Relaxed point defects in Sc2NiAl8 (P4/mmm)

Each is one defect in a periodic cell, named by the atoms that it adds and removes. Nearby atoms may have rearranged, and its site needn't be the most stable one. Unless it was free, the lattice is the bulk crystal's, which may come from another functional.

One interstitial Cl atom (Al64ClNi8Sc16), relaxed in r2SCAN with the lattice free:
89
Lattice="-8.2691 -8.2691 0 8.2692 0 -10.6917 16.5383 -16.5383 -21.3833" pbc="T T T"
Al 14.455 -22.739 -28.763
Sc 16.547 -20.675 -28.757
Al 18.611 -18.583 -28.763
Sc 20.674 -16.532 -28.736
Al 12.399 -22.739 -26.715
Al 14.476 -20.674 -26.724
Al 16.546 -18.604 -26.724
Al 18.611 -16.527 -26.715
Sc 12.406 -20.675 -24.691
Al 14.476 -18.604 -24.681
Sc 16.547 -16.534 -24.691
Al 18.611 -14.469 -24.648
Al 10.342 -20.539 -22.724
Al 12.432 -18.579 -22.706
Al 14.452 -16.56 -22.706
Al 10.342 -16.539 -22.701
Al 12.411 -14.469 -22.701
Al 16.411 -14.469 -22.724
Ni 8.288 -16.523 -21.378
Ni 12.395 -16.523 -21.378
Ni 12.395 -12.416 -21.378
Ni 16.466 -12.325 -21.378
Al 8.251 -18.579 -20.05
Al 12.432 -18.579 -20.05
Al 14.452 -16.56 -20.05
Al 10.342 -16.539 -20.056
Al 12.411 -14.469 -20.056
Al 14.452 -12.379 -20.05
Al 12.432 -10.36 -20.05
Al 14.501 -8.291 -20.05
Al 8.142 -22.739 -20.033
Al 10.342 -20.539 -20.033
Al 6.207 -18.604 -18.076
Al 6.229 -14.469 -18.071
Al 10.342 -14.469 -18.084
Al 10.342 -10.356 -18.071
Sc 12.406 -8.264 -18.065
Sc 8.279 -16.532 -18.044
Sc 8.279 -12.407 -18.044
Sc 12.404 -12.407 -18.044
Al 4.137 -18.604 -16.032
Al 6.207 -16.534 -16.032
Al 8.284 -14.469 -16.024
Al 6.207 -12.405 -16.032
Al 10.342 -12.412 -16.024
Al 8.277 -10.335 -16.032
Al 10.342 -8.258 -16.041
Al 12.399 -6.2 -16.041
Sc 4.135 -16.532 -14.02
Al 6.186 -14.469 -13.994
Sc 4.135 -12.407 -14.02
Sc 8.278 -12.405 -14
Al 6.207 -10.335 -13.989
Al 10.342 -10.313 -13.994
Sc 8.279 -8.263 -14.02
Al 10.342 -6.2 -13.981
Al 2.073 -12.4 -12.009
Al 6.182 -12.379 -12.014
Al 4.163 -10.36 -12.014
Al 8.251 -10.31 -12.014
Al 2.073 -8.4 -12.032
Al 6.232 -8.291 -12.014
Al 4.272 -6.2 -12.032
Al 8.272 -6.2 -12.009
Al 6.232 -4.11 -12.014
Al 8.251 -2.09 -12.014
Ni 0.019 -12.416 -10.687
Ni 4.218 -8.345 -10.687
Cl 2.073 -6.2 -10.687
Ni 4.218 -4.055 -10.687
Ni 8.197 -0.076 -10.687
Al 0.003 -14.469 -9.364
Al 2.073 -12.4 -9.364
Al -0.018 -10.36 -9.359
Al 6.232 -4.11 -9.359
Al 2.073 -8.4 -9.341
Al 4.272 -6.2 -9.341
Al -2.062 -10.335 -7.384
Sc 0.009 -8.264 -7.374
Al 2.073 -6.2 -7.416
Sc 4.137 -4.136 -7.374
Al -4.132 -10.335 -5.341
Al -2.062 -8.265 -5.341
Al 0.015 -6.2 -5.35
Al 2.073 -4.143 -5.35
Sc -4.132 -8.264 -3.308
Al -2.041 -6.2 -3.302
Sc 0.01 -4.138 -3.329
Al 2.073 -2.087 -3.302
